Relaxed point defects in SrSn2Se5 (Cmcm)

Each is one defect in a periodic cell, named by the atoms that it adds and removes. Nearby atoms may have rearranged, and its site needn't be the most stable one. Unless it was free, the lattice is the bulk crystal's, which may come from another functional.

One interstitial Se atom (Se51Sn20Sr10, charge -2), relaxed in r2SCAN+rVV10:
81
Lattice="-9.7555 -6.5928 0 9.7555 -6.5928 0 0 0 16.3407" pbc="T T T"
Se 1.95 -6.581 0.018
Se -0.014 -4.501 1.047
Se 3.908 -4.498 1.043
Se -2.01 -11.211 1.052
Se 1.951 -11.22 1.066
Se -3.857 -4.621 1.051
Sn -3.902 -9.246 1.612
Sn 1.944 -2.652 1.568
Sn -1.958 -2.649 1.609
Sn -0.081 -9.445 1.707
Sn 3.978 -9.438 1.706
Se -5.863 -7.39 1.935
Se 0.009 -0.789 1.941
Se -1.896 -7.443 2.016
Se 5.797 -7.435 2.016
Se 1.949 -7.599 2.33
Se -3.815 -10.366 4.115
Sr -7.803 -6.295 4.116
Sr 7.8 -6.259 4.107
Sr -3.898 -6.246 4.102
Se -2.031 -3.767 4.12
Se 1.957 -3.724 4.075
Se 0.022 -10.515 4.168
Se 3.879 -10.509 4.169
Sr -0.034 -6.059 4.162
Sr 3.937 -6.067 4.166
Se -5.84 -7.486 6.236
Se -1.931 -7.489 6.231
Se 1.948 -7.498 6.203
Se 5.833 -7.492 6.238
Se -0.01 -0.89 6.239
Sn -3.904 -9.336 6.537
Sn 0 -9.333 6.526
Sn 3.897 -9.333 6.527
Sn -1.948 -2.745 6.54
Sn 1.948 -2.729 6.537
Se -1.95 -11.125 7.181
Se 1.948 -11.13 7.179
Se -3.906 -4.529 7.182
Se 0.011 -4.54 7.157
Se 3.889 -4.535 7.156
Se -3.903 -8.628 9.167
Se 0.008 -8.625 9.196
Se 3.895 -8.623 9.193
Se -1.951 -2.036 9.165
Se 1.954 -2.043 9.164
Sn -1.952 -10.421 9.811
Sn 1.952 -10.435 9.805
Sn -3.902 -3.826 9.81
Sn -0.002 -3.831 9.824
Sn 3.907 -3.831 9.826
Se -0.013 -12.27 10.112
Se -5.844 -5.677 10.111
Se -1.933 -5.676 10.114
Se 1.952 -5.661 10.139
Se 5.835 -5.678 10.118
Se -2.034 -9.387 12.234
Sr -0.031 -7.094 12.181
Sr 3.934 -7.099 12.185
Sr -7.805 -6.868 12.234
Sr -3.897 -6.904 12.243
Sr 7.8 -6.914 12.248
Se -3.823 -2.798 12.229
Se 0.022 -2.651 12.179
Se 3.882 -2.647 12.182
Se 1.948 -9.44 12.267
Se 1.952 -5.567 14.019
Se -1.891 -5.728 14.332
Se 5.795 -5.719 14.334
Se 0.006 -12.367 14.415
Se -5.86 -5.781 14.408
Sn -0.068 -3.728 14.639
Sn 3.972 -3.722 14.64
Sn -1.954 -10.507 14.737
Sn -3.895 -3.92 14.736
Sn 1.957 -10.517 14.777
Se -0.002 -8.669 15.309
Se 3.911 -8.667 15.304
Se -3.849 -8.549 15.293
Se -1.995 -1.952 15.293
Se 1.951 -1.94 15.284

One interstitial Se atom (Se51Sn20Sr10, charge -1, atomic moments summing to 0.6 μB), relaxed in r2SCAN+rVV10:
81
Lattice="-9.7555 -6.5928 0 9.7555 -6.5928 0 0 0 16.3407" pbc="T T T"
Se 1.951 -6.582 0.01
Se -0.016 -4.486 1.047
Se 3.912 -4.485 1.042
Se -2.026 -11.198 1.053
Se 1.95 -11.197 1.06
Se -3.833 -4.603 1.053
Sn -3.915 -9.251 1.614
Sn -1.941 -2.653 1.612
Sn 1.947 -2.65 1.591
Sn -0.086 -9.459 1.688
Sn 3.984 -9.453 1.686
Se -5.864 -7.393 1.942
Se 0.011 -0.795 1.947
Se -1.899 -7.481 1.998
Se 5.802 -7.474 1.999
Se 1.948 -7.641 2.304
Se 0.014 -10.499 4.141
Se 3.888 -10.494 4.141
Se -3.839 -10.359 4.101
Sr -7.803 -6.283 4.122
Sr 7.789 -6.25 4.105
Sr -3.89 -6.244 4.102
Se -2.013 -3.761 4.103
Se 1.954 -3.73 4.075
Sr -0.032 -6.08 4.155
Sr 3.932 -6.085 4.157
Se -5.841 -7.477 6.242
Se -1.931 -7.488 6.236
Se 1.949 -7.488 6.207
Se 5.834 -7.491 6.24
Se -0.011 -0.877 6.244
Sn -3.907 -9.327 6.539
Sn 0.003 -9.325 6.523
Sn 3.894 -9.325 6.525
Sn -1.943 -2.735 6.54
Sn 1.946 -2.718 6.542
Se -1.952 -11.116 7.172
Se 1.948 -11.131 7.168
Se -3.901 -4.518 7.173
Se 0.014 -4.533 7.155
Se 3.885 -4.524 7.154
Se -3.897 -8.632 9.175
Se 0.008 -8.64 9.197
Se 3.897 -8.635 9.196
Se -1.958 -2.042 9.174
Se 1.955 -2.05 9.18
Sn -1.953 -10.432 9.811
Sn 1.954 -10.444 9.8
Sn -3.903 -3.839 9.812
Sn -0.005 -3.84 9.824
Sn 3.91 -3.841 9.827
Se -0.013 -12.277 10.106
Se -5.843 -5.688 10.105
Se -1.933 -5.684 10.111
Se 1.952 -5.664 10.135
Se 5.835 -5.687 10.115
Se -2.013 -9.394 12.248
Sr -0.027 -7.076 12.192
Sr 3.931 -7.081 12.194
Sr -7.806 -6.882 12.226
Sr -3.889 -6.913 12.243
Sr 7.793 -6.918 12.247
Se -3.842 -2.806 12.247
Se 0.013 -2.668 12.208
Se 3.889 -2.665 12.209
Se 1.949 -9.436 12.269
Se 1.953 -5.521 14.047
Se -1.9 -5.688 14.349
Se 0.01 -12.361 14.406
Se -5.865 -5.774 14.4
Se 5.8 -5.682 14.35
Sn -1.939 -10.502 14.733
Sn -3.914 -3.915 14.734
Sn -0.081 -3.71 14.662
Sn 3.986 -3.705 14.662
Sn 1.955 -10.512 14.757
Se -0.008 -8.678 15.308
Se 3.916 -8.677 15.304
Se -3.829 -8.558 15.294
Se -2.022 -1.967 15.294
Se 1.952 -1.965 15.289

One interstitial Sr atom (Se50Sn20Sr11, charge +2), loosely relaxed in r2SCAN+rVV10:
81
Lattice="-9.7555 -6.5928 0 9.7555 -6.5928 0 0 0 16.3407" pbc="T T T"
Sr 1.949 -6.579 0.011
Se 0.057 -4.378 0.906
Se 3.847 -4.38 0.905
Se -2.09 -11.18 1.042
Se -3.765 -4.589 1.041
Se 1.949 -11.282 1.123
Sn 1.953 -2.57 1.546
Sn -3.838 -9.211 1.638
Sn -2.017 -2.619 1.637
Sn -0.054 -9.541 1.797
Sn 3.952 -9.541 1.796
Se -5.777 -7.387 1.868
Se -0.078 -0.796 1.869
Se -1.779 -7.513 2.013
Se 5.68 -7.516 2.013
Se 1.951 -7.834 2.595
Se -2.007 -3.752 4.05
Se 1.949 -3.658 4.007
Se -3.849 -10.342 4.052
Sr -7.807 -6.374 4.115
Sr -3.839 -6.292 4.132
Sr 7.736 -6.291 4.131
Se -0.018 -10.606 4.181
Sr 0.007 -6.055 4.242
Sr 3.891 -6.053 4.24
Se -5.84 -4.013 4.18
Se -5.823 -7.461 6.252
Se -1.907 -7.487 6.263
Se 1.951 -7.497 6.344
Se 5.806 -7.488 6.261
Se -0.032 -0.868 6.253
Sn -3.892 -9.304 6.546
Sn 0.007 -9.338 6.548
Sn 3.892 -9.34 6.548
Sn -1.964 -2.712 6.544
Sn 1.949 -2.683 6.541
Se 0.003 -4.495 7.107
Se 3.897 -4.494 7.107
Se -1.963 -11.123 7.152
Se 1.949 -11.146 7.175
Se -3.892 -4.53 7.151
Se 0.007 -8.675 9.242
Se 3.9 -8.671 9.242
Se -3.89 -8.64 9.197
Se -1.961 -2.049 9.197
Se 1.954 -2.021 9.172
Sn -1.96 -10.458 9.802
Sn 1.955 -10.484 9.806
Sn -3.892 -3.864 9.803
Sn 0.014 -3.829 9.802
Sn 3.894 -3.83 9.8
Se 1.952 -5.673 10.008
Se -0.028 -12.299 10.096
Se -5.821 -5.709 10.098
Se -1.905 -5.677 10.088
Se 5.809 -5.68 10.086
Sr 0.011 -7.107 12.112
Sr 3.897 -7.105 12.11
Se -5.84 -9.152 12.167
Sr -3.834 -6.874 12.222
Sr 7.742 -6.874 12.221
Sr -7.802 -6.784 12.24
Se -0.01 -2.558 12.169
Se 1.956 -9.5 12.337
Se -2.003 -9.41 12.294
Se -3.846 -2.818 12.296
Se 1.953 -5.332 13.764
Se -1.779 -5.642 14.34
Se 5.682 -5.645 14.339
Se -0.075 -12.362 14.483
Se -5.774 -5.768 14.481
Sn -0.048 -3.621 14.553
Sn 3.957 -3.619 14.552
Sn -2.015 -10.539 14.706
Sn -3.838 -3.944 14.71
Sn 1.952 -10.584 14.797
Se 1.953 -1.877 15.22
Se -3.763 -8.57 15.302
Se -2.086 -1.978 15.304
Se 0.057 -8.779 15.446
Se 3.843 -8.776 15.448

One interstitial Sr atom (Se50Sn20Sr11, charge +1, atomic moments summing to 0.7 μB), loosely relaxed in r2SCAN+rVV10:
81
Lattice="-9.7555 -6.5928 0 9.7555 -6.5928 0 0 0 16.3407" pbc="T T T"
Sr 1.95 -6.581 0.007
Se 0.063 -4.388 0.9
Se 3.846 -4.393 0.902
Se 1.941 -11.271 1.145
Se -2.116 -11.187 1.063
Se -3.743 -4.587 1.059
Sn 1.958 -2.553 1.545
Sn -3.86 -9.183 1.631
Sn -1.994 -2.594 1.63
Sn -0.077 -9.528 1.792
Sn 3.961 -9.532 1.791
Se -5.784 -7.327 1.89
Se -0.07 -0.746 1.883
Se -1.786 -7.485 2.02
Se 5.682 -7.499 2.014
Se 1.949 -7.827 2.599
Se 1.946 -3.65 4.027
Se -3.849 -10.328 4.066
Sr -7.807 -6.368 4.124
Sr -3.84 -6.281 4.138
Sr 7.737 -6.275 4.128
Se -2.008 -3.741 4.06
Se -0.014 -10.592 4.187
Sr 0.007 -6.044 4.237
Sr 3.892 -6.039 4.232
Se -5.841 -4.004 4.184
Se -5.824 -7.463 6.257
Se -1.906 -7.482 6.26
Se 1.951 -7.491 6.336
Se 5.809 -7.48 6.255
Se -0.033 -0.869 6.255
Sn -3.892 -9.311 6.545
Sn 0.004 -9.335 6.549
Sn 3.897 -9.333 6.544
Sn -1.963 -2.715 6.542
Sn 1.95 -2.693 6.542
Se 0.001 -4.5 7.118
Se 3.899 -4.501 7.119
Se -1.962 -11.127 7.159
Se 1.953 -11.138 7.175
Se -3.894 -4.531 7.156
Se 0.004 -8.661 9.232
Se 3.904 -8.666 9.232
Se -3.891 -8.634 9.191
Se -1.959 -2.042 9.192
Se 1.951 -2.029 9.173
Sn 1.952 -10.471 9.806
Sn -1.958 -10.45 9.803
Sn -3.888 -3.859 9.807
Sn 0.006 -3.833 9.805
Sn 3.898 -3.832 9.802
Se 1.95 -5.675 10.014
Se -0.028 -12.296 10.093
Se -5.821 -5.701 10.095
Se -1.906 -5.687 10.095
Se 5.811 -5.683 10.089
Sr 0.011 -7.123 12.12
Sr 3.898 -7.117 12.113
Se -5.842 -9.163 12.162
Sr -3.835 -6.889 12.223
Sr 7.742 -6.884 12.213
Sr -7.801 -6.793 12.228
Se -0.01 -2.567 12.165
Se 1.959 -9.51 12.321
Se -2.002 -9.427 12.282
Se -3.846 -2.831 12.288
Se 1.953 -5.335 13.754
Se -1.778 -5.662 14.335
Se 5.688 -5.672 14.33
Se -0.068 -12.423 14.46
Se -5.784 -5.821 14.467
Sn -0.058 -3.628 14.559
Sn 3.977 -3.631 14.558
Sn -1.992 -10.571 14.717
Sn -3.858 -3.974 14.717
Sn 1.946 -10.606 14.801
Se 1.96 -1.887 15.202
Se -3.737 -8.568 15.283
Se -2.11 -1.981 15.288
Se 0.058 -8.768 15.445
Se 3.84 -8.773 15.45

One interstitial Sn atom (Se50Sn21Sr10, charge +4), loosely relaxed in r2SCAN+rVV10:
81
Lattice="-9.7555 -6.5928 0 9.7555 -6.5928 0 0 0 16.3407" pbc="T T T"
Sn 1.962 -6.581 0.038
Se 0.129 -4.654 0.869
Se 3.778 -4.649 0.87
Se -2.059 -11.15 1.037
Se -3.802 -4.561 1.038
Se 1.947 -11.156 1.094
Sn 1.945 -2.776 1.629
Sn -3.749 -9.188 1.746
Sn -2.107 -2.604 1.744
Sn -0.078 -9.479 1.775
Sn 3.972 -9.483 1.779
Se -5.807 -7.536 1.877
Se -0.053 -0.942 1.878
Se 5.708 -7.456 2.053
Se -1.809 -7.448 2.054
Se 1.951 -7.601 2.436
Se 0.039 -10.54 4.142
Se 3.851 -10.54 4.145
Se -3.832 -10.343 4.102
Sr -7.809 -6.401 4.11
Se -2.033 -3.751 4.105
Se 1.945 -3.691 4.101
Sr -3.888 -6.256 4.175
Sr 7.775 -6.257 4.171
Sr -0.026 -6.032 4.319
Sr 3.918 -6.031 4.318
Se -1.919 -7.484 6.311
Se 1.946 -7.526 6.254
Se 5.814 -7.485 6.313
Se -5.835 -7.437 6.314
Se -0.027 -0.837 6.311
Sn -3.914 -9.278 6.615
Sn -0.018 -9.342 6.55
Sn 3.91 -9.339 6.553
Sn -1.944 -2.681 6.618
Sn 1.943 -2.644 6.656
Se 1.949 -11.161 7.117
Se -1.986 -11.126 7.144
Se -3.873 -4.526 7.147
Se 0.018 -4.476 7.185
Se 3.873 -4.47 7.185
Se 0.028 -8.717 9.243
Se 3.876 -8.717 9.245
Se -3.865 -8.651 9.274
Se -1.99 -2.059 9.278
Se 1.953 -2.016 9.294
Sn 1.952 -10.552 9.753
Sn -1.942 -10.502 9.805
Sn -3.909 -3.911 9.811
Sn -0.009 -3.832 9.874
Sn 3.916 -3.832 9.875
Se -0.026 -12.349 10.107
Se -5.826 -5.756 10.11
Se -1.907 -5.693 10.126
Se 5.813 -5.695 10.124
Se 1.952 -5.646 10.188
Sr -0.015 -7.155 12.117
Sr 3.926 -7.152 12.118
Se 1.957 -9.491 12.321
Se -2.032 -9.427 12.318
Sr -3.874 -6.912 12.267
Sr 7.784 -6.905 12.268
Sr -7.803 -6.743 12.332
Se -3.815 -2.831 12.323
Se 0.049 -2.611 12.273
Se 3.855 -2.612 12.273
Se 1.953 -5.553 13.986
Se -1.795 -5.708 14.376
Se 5.703 -5.704 14.372
Se -0.049 -12.209 14.561
Se -5.802 -5.617 14.558
Sn -0.068 -3.67 14.637
Sn 3.982 -3.665 14.637
Sn -2.112 -10.565 14.683
Sn -3.736 -3.977 14.683
Sn 1.952 -10.364 14.803
Se 1.954 -1.995 15.329
Se -3.794 -8.591 15.385
Se -2.055 -2.007 15.389
Se 0.115 -8.498 15.545
Se 3.787 -8.493 15.546

One interstitial Sn atom (Se50Sn21Sr10, charge +2), relaxed in r2SCAN+rVV10:
81
Lattice="-9.7555 -6.5928 0 9.7555 -6.5928 0 0 0 16.3407" pbc="T T T"
Sn -7.807 -6.6 0.011
Se -1.836 -11.046 1.037
Se -4.018 -4.455 1.041
Se 1.957 -10.788 1.136
Se -0.102 -4.68 1.073
Se 3.995 -4.68 1.071
Sn -0.097 -9.068 1.635
Sn 4.001 -9.064 1.637
Sn -3.889 -9.368 1.652
Sn -1.972 -2.775 1.652
Sn 1.946 -3.035 1.765
Se -2.124 -7.368 1.916
Se 6.025 -7.362 1.912
Se 1.946 -7.278 1.893
Se -5.988 -7.574 2.015
Se 0.132 -0.98 2.013
Se -3.968 -10.39 4.098
Se -0.039 -10.201 4.08
Se 3.937 -10.197 4.085
Sr -3.941 -6.074 4.139
Sr 7.838 -6.079 4.143
Se -1.887 -3.794 4.1
Sr -0.033 -6.278 4.155
Sr 3.932 -6.282 4.156
Sr -7.805 -5.981 4.164
Se 1.952 -3.949 4.172
Se -5.875 -7.46 6.21
Se 0.022 -0.863 6.211
Se -2.004 -7.424 6.278
Se 1.951 -7.407 6.315
Se 5.906 -7.424 6.28
Sn -3.899 -9.278 6.539
Sn -1.954 -2.685 6.541
Sn 1.949 -2.678 6.55
Sn -0.004 -9.235 6.591
Sn 3.904 -9.236 6.594
Se -1.921 -11.076 7.123
Se 1.948 -11.068 7.12
Se -3.932 -4.485 7.121
Se -0.014 -4.516 7.098
Se 3.915 -4.512 7.1
Se -3.927 -8.711 9.228
Se -1.924 -2.121 9.228
Se 1.954 -2.123 9.235
Se -0.01 -8.689 9.253
Se 3.919 -8.685 9.253
Sn -1.954 -10.514 9.813
Sn 1.956 -10.52 9.81
Sn 0 -3.958 9.755
Sn 3.908 -3.957 9.759
Sn -3.898 -3.924 9.809
Se 1.955 -5.788 10.041
Se 0.022 -12.331 10.141
Se -1.999 -5.773 10.071
Se 5.905 -5.773 10.075
Se -5.875 -5.744 10.141
Se 1.951 -9.251 12.185
Sr -7.803 -7.211 12.198
Sr -3.936 -7.11 12.214
Sr 7.844 -7.119 12.217
Sr -0.028 -6.919 12.195
Sr 3.938 -6.927 12.196
Se -1.889 -9.398 12.254
Se -0.032 -2.998 12.264
Se 3.942 -2.991 12.269
Se -3.961 -2.813 12.25
Se 0.135 -12.218 14.342
Se -5.984 -5.625 14.347
Se -2.118 -5.832 14.441
Se 6.025 -5.824 14.437
Se 1.958 -5.914 14.455
Sn 1.958 -10.166 14.595
Sn -1.963 -10.419 14.699
Sn -0.095 -4.127 14.712
Sn 3.998 -4.123 14.711
Sn -3.88 -3.827 14.699
Se 1.946 -2.403 15.21
Se -4.014 -8.741 15.315
Se -0.09 -8.513 15.279
Se 4.005 -8.514 15.278
Se -1.836 -2.145 15.311

One interstitial Sn atom (Se50Sn21Sr10, charge +3, atomic moments summing to 0.7 μB), relaxed in r2SCAN+rVV10:
81
Lattice="-9.7555 -6.5928 0 9.7555 -6.5928 0 0 0 16.3407" pbc="T T T"
Sn -7.805 -6.599 0.01
Se -1.835 -11.065 1.026
Se -4.019 -4.471 1.028
Se 1.954 -10.808 1.085
Se -0.098 -4.675 1.073
Se 3.995 -4.674 1.071
Sn -3.881 -9.372 1.643
Sn -0.112 -9.087 1.638
Sn 4.016 -9.083 1.639
Sn -1.977 -2.779 1.643
Sn 1.947 -3.048 1.779
Se -2.125 -7.374 1.91
Se 6.028 -7.368 1.905
Se 1.949 -7.332 1.877
Se -6.02 -7.556 1.999
Se 0.166 -0.96 1.998
Se -3.992 -10.366 4.084
Se -0.046 -10.191 4.077
Se 3.943 -10.188 4.079
Sr -3.935 -6.067 4.147
Se -1.864 -3.772 4.085
Sr -0.033 -6.291 4.154
Sr 3.932 -6.292 4.155
Sr 7.831 -6.069 4.15
Sr -7.805 -5.966 4.188
Se 1.951 -3.963 4.174
Se -5.877 -7.458 6.212
Se 0.023 -0.86 6.213
Se -2.003 -7.413 6.286
Se 1.951 -7.403 6.32
Se 5.904 -7.414 6.288
Sn -3.895 -9.265 6.546
Sn -1.957 -2.673 6.545
Sn 1.948 -2.679 6.547
Sn -0.006 -9.228 6.606
Sn 3.905 -9.229 6.608
Se -1.923 -11.075 7.109
Se 1.948 -11.062 7.117
Se -3.929 -4.481 7.108
Se -0.02 -4.512 7.086
Se 3.919 -4.508 7.087
Se -3.927 -8.713 9.243
Se -1.923 -2.126 9.242
Se 1.955 -2.131 9.235
Se -0.014 -8.688 9.267
Se 3.923 -8.684 9.266
Sn 0 -3.966 9.744
Sn 3.909 -3.965 9.747
Sn -1.956 -10.524 9.806
Sn 1.956 -10.518 9.807
Sn -3.896 -3.933 9.803
Se 1.955 -5.793 10.034
Se 0.025 -12.333 10.141
Se -2 -5.781 10.065
Se 5.905 -5.781 10.068
Se -5.876 -5.746 10.14
Se 1.953 -9.235 12.181
Sr -7.802 -7.23 12.169
Sr -3.928 -7.124 12.204
Sr 7.837 -7.129 12.206
Sr -0.029 -6.904 12.198
Sr 3.938 -6.908 12.199
Se -1.862 -9.422 12.268
Se -0.04 -3.007 12.271
Se 3.95 -3.002 12.275
Se -3.988 -2.834 12.266
Se 0.168 -12.234 14.356
Se -2.123 -5.827 14.448
Se 6.028 -5.821 14.445
Se -6.018 -5.644 14.358
Se 1.955 -5.863 14.474
Sn 1.957 -10.15 14.578
Sn -1.969 -10.418 14.708
Sn -0.111 -4.111 14.712
Sn 4.014 -4.108 14.712
Sn -3.877 -3.825 14.708
Se -4.016 -8.725 15.326
Se -0.092 -8.521 15.28
Se 4.003 -8.52 15.278
Se 1.949 -2.385 15.267
Se -1.833 -2.132 15.323

One interstitial Sn atom (Se50Sn21Sr10, charge +1, atomic moments summing to 0.7 μB), relaxed in r2SCAN+rVV10:
81
Lattice="-9.7555 -6.5928 0 9.7555 -6.5928 0 0 0 16.3407" pbc="T T T"
Sn -7.805 -6.599 0.01
Se -1.854 -11.05 1.051
Se -0.09 -4.701 1.074
Se 3.979 -4.698 1.071
Se -3.994 -4.456 1.057
Se 1.957 -10.802 1.163
Sn -0.108 -9.069 1.629
Sn 4.013 -9.066 1.626
Sn -3.911 -9.361 1.657
Sn -1.946 -2.765 1.656
Sn 1.943 -3.014 1.767
Se -2.129 -7.355 1.927
Se 1.945 -7.287 1.895
Se 6.03 -7.347 1.92
Se -5.979 -7.525 2.011
Se 0.123 -0.927 2.009
Se -3.963 -10.397 4.119
Se -0.041 -10.2 4.09
Se 3.935 -10.195 4.091
Sr -0.034 -6.27 4.148
Sr 3.931 -6.276 4.147
Sr -3.944 -6.068 4.133
Sr 7.842 -6.074 4.137
Se -1.892 -3.799 4.122
Sr -7.806 -5.98 4.154
Se 1.953 -3.946 4.185
Se -5.872 -7.464 6.206
Se 0.02 -0.874 6.208
Se -2.008 -7.427 6.267
Se 1.95 -7.417 6.306
Se 5.908 -7.422 6.269
Sn -3.9 -9.288 6.542
Sn -1.959 -2.695 6.544
Sn 1.952 -2.688 6.545
Sn -0.011 -9.242 6.587
Sn 3.914 -9.242 6.587
Se -1.926 -11.091 7.127
Se 1.952 -11.067 7.119
Se -3.931 -4.503 7.127
Se -0.01 -4.516 7.119
Se 3.911 -4.518 7.12
Se -3.927 -8.7 9.223
Se -0.006 -8.675 9.237
Se 3.914 -8.68 9.236
Se -1.921 -2.105 9.222
Se 1.951 -2.129 9.231
Sn -1.949 -10.501 9.808
Sn 1.952 -10.508 9.806
Sn -0.009 -3.954 9.768
Sn 3.914 -3.952 9.77
Sn -3.895 -3.911 9.804
Se 1.955 -5.78 10.049
Se 0.02 -12.326 10.147
Se -2.003 -5.773 10.082
Se 5.911 -5.766 10.085
Se -5.873 -5.731 10.144
Se -1.891 -9.391 12.232
Se 1.951 -9.253 12.168
Sr -7.802 -7.214 12.203
Sr -3.938 -7.118 12.216
Sr 7.846 -7.128 12.219
Sr -0.027 -6.921 12.205
Sr 3.939 -6.929 12.204
Se -3.959 -2.808 12.228
Se -0.032 -2.998 12.262
Se 3.945 -2.992 12.264
Se 0.125 -12.266 14.344
Se -5.974 -5.678 14.349
Se -2.125 -5.848 14.432
Se 6.031 -5.838 14.427
Se 1.959 -5.907 14.456
Sn 1.962 -10.187 14.588
Sn -1.941 -10.427 14.694
Sn -0.108 -4.128 14.725
Sn 4.011 -4.124 14.722
Sn -3.906 -3.837 14.695
Se 1.946 -2.391 15.188
Se -3.997 -8.738 15.301
Se -0.074 -8.498 15.28
Se 3.993 -8.496 15.278
Se -1.859 -2.146 15.295

Se in place of one Sr atom (Se51Sn20Sr9, charge -2), relaxed in r2SCAN+rVV10:
80
Lattice="-9.7555 -6.5928 0 9.7555 -6.5928 0 0 0 16.3407" pbc="T T T"
Se -0.008 -4.576 0.822
Se -1.969 -11.166 1.015
Se 1.96 -11.158 1.014
Se -3.883 -4.546 0.967
Se 3.874 -4.549 0.969
Sn -1.931 -2.644 1.409
Sn 1.925 -2.648 1.411
Sn -3.898 -9.335 1.628
Sn 3.897 -9.331 1.625
Sn -0.005 -9.334 1.704
Se 0 -0.781 1.916
Se 1.946 -7.553 1.959
Se -5.795 -7.458 1.956
Se -1.948 -7.549 1.958
Se 5.799 -7.451 1.951
Se 0.004 -10.537 4.081
Sr -7.747 -6.293 4.087
Sr 3.727 -6.252 4.082
Sr 7.75 -6.29 4.088
Sr -3.725 -6.249 4.075
Se 0.001 -4.924 4.091
Se -5.703 -3.875 4.082
Se 5.709 -3.876 4.083
Se -1.91 -3.555 4.091
Se 1.916 -3.554 4.089
Se 1.95 -7.555 6.204
Se -5.791 -7.464 6.209
Se -1.942 -7.547 6.194
Se 5.804 -7.468 6.214
Se 0.001 -0.803 6.257
Sn -3.888 -9.335 6.535
Sn -0.001 -9.335 6.455
Sn 3.896 -9.341 6.536
Sn -1.93 -2.658 6.758
Sn 1.933 -2.656 6.755
Se -1.964 -11.168 7.141
Se 1.959 -11.165 7.143
Se -3.882 -4.552 7.198
Se 3.883 -4.548 7.196
Se -0.002 -4.577 7.345
Se -3.902 -8.697 9.23
Se 0.006 -8.681 9.19
Se 3.911 -8.7 9.229
Se 1.991 -2.044 9.35
Se -1.98 -2.047 9.35
Sn -1.933 -10.487 9.772
Sn 1.942 -10.489 9.776
Sn -3.921 -3.923 9.843
Sn 3.928 -3.921 9.838
Sn 0.007 -3.896 9.877
Se 0.002 -12.341 10.11
Se -5.854 -5.751 10.13
Se 5.86 -5.748 10.128
Se -1.956 -5.739 10.195
Se 1.962 -5.743 10.193
Se -1.957 -9.455 12.249
Se 1.968 -9.45 12.248
Sr 0.003 -7.083 12.248
Sr -3.903 -7.054 12.251
Sr 3.913 -7.047 12.251
Sr -7.794 -6.94 12.253
Sr 7.803 -6.936 12.253
Se -3.871 -2.807 12.251
Se 3.88 -2.811 12.251
Se 0.004 -2.745 12.252
Se -1.958 -5.74 14.307
Se 1.957 -5.745 14.307
Se 0.001 -12.338 14.392
Se -5.855 -5.749 14.373
Se 5.857 -5.75 14.374
Sn 0.003 -3.899 14.631
Sn -1.939 -10.486 14.727
Sn 1.941 -10.486 14.723
Sn -3.92 -3.924 14.663
Sn 3.923 -3.925 14.666
Se -1.979 -2.046 15.15
Se 1.985 -2.046 15.15
Se -3.911 -8.699 15.273
Se 0.003 -8.682 15.313
Se 3.912 -8.697 15.272

Se in place of one Sr atom (Se51Sn20Sr9, charge -1, atomic moments summing to 0.7 μB), relaxed in r2SCAN+rVV10:
80
Lattice="-9.7555 -6.5928 0 9.7555 -6.5928 0 0 0 16.3407" pbc="T T T"
Se -0.005 -4.541 0.844
Se -1.956 -11.17 1.029
Se 1.951 -11.165 1.029
Se -3.883 -4.533 0.986
Se 3.881 -4.536 0.985
Sn -1.945 -2.651 1.411
Sn 1.943 -2.653 1.411
Sn -3.88 -9.336 1.622
Sn 3.88 -9.335 1.621
Sn -0.004 -9.334 1.699
Se 5.815 -7.474 1.949
Se 0 -0.842 1.924
Se 1.946 -7.551 1.956
Se -5.81 -7.475 1.951
Se -1.945 -7.547 1.957
Se 0.003 -10.52 4.081
Sr -7.743 -6.257 4.083
Sr -3.733 -6.275 4.08
Sr 3.734 -6.277 4.083
Sr 7.744 -6.253 4.084
Se 0.007 -4.978 4.084
Se -5.682 -3.862 4.082
Se 5.685 -3.862 4.082
Se -1.91 -3.617 4.084
Se 1.919 -3.609 4.084
Se 1.947 -7.552 6.208
Se -5.809 -7.478 6.213
Se -1.942 -7.547 6.204
Se 5.816 -7.481 6.215
Se 0 -0.849 6.241
Sn -3.876 -9.336 6.541
Sn -0.001 -9.335 6.463
Sn 3.88 -9.34 6.541
Sn -1.944 -2.658 6.751
Sn 1.946 -2.656 6.752
Se -1.954 -11.172 7.133
Se 1.95 -11.17 7.132
Se -3.883 -4.538 7.176
Se 3.885 -4.536 7.179
Se -0.002 -4.544 7.32
Se -3.894 -8.698 9.224
Se 0.005 -8.687 9.189
Se 3.902 -8.698 9.223
Se -1.985 -2.04 9.334
Se 1.994 -2.038 9.335
Sn -1.932 -10.495 9.774
Sn 1.941 -10.495 9.775
Sn -3.922 -3.914 9.842
Sn 3.928 -3.913 9.841
Sn 0.005 -3.88 9.877
Se 0.003 -12.346 10.1
Se -5.844 -5.748 10.116
Se 5.849 -5.747 10.114
Se -1.95 -5.724 10.177
Se 1.954 -5.728 10.177
Se -1.964 -9.463 12.251
Se 1.972 -9.461 12.25
Sr 0.003 -7.09 12.251
Sr -3.896 -7.05 12.252
Sr 3.904 -7.046 12.252
Sr -7.789 -6.922 12.253
Sr 7.797 -6.921 12.252
Se -3.867 -2.797 12.251
Se 3.873 -2.8 12.252
Se 0.003 -2.725 12.252
Se -1.951 -5.723 14.327
Se 1.952 -5.728 14.327
Se 0.002 -12.345 14.403
Se -5.845 -5.746 14.388
Se 5.848 -5.746 14.388
Sn 0.003 -3.881 14.628
Sn -1.934 -10.493 14.729
Sn 1.939 -10.492 14.727
Sn -3.923 -3.913 14.662
Sn 3.926 -3.914 14.664
Se -1.986 -2.039 15.167
Se 1.991 -2.038 15.167
Se -3.897 -8.698 15.279
Se 0.003 -8.684 15.314
Se 3.9 -8.695 15.28
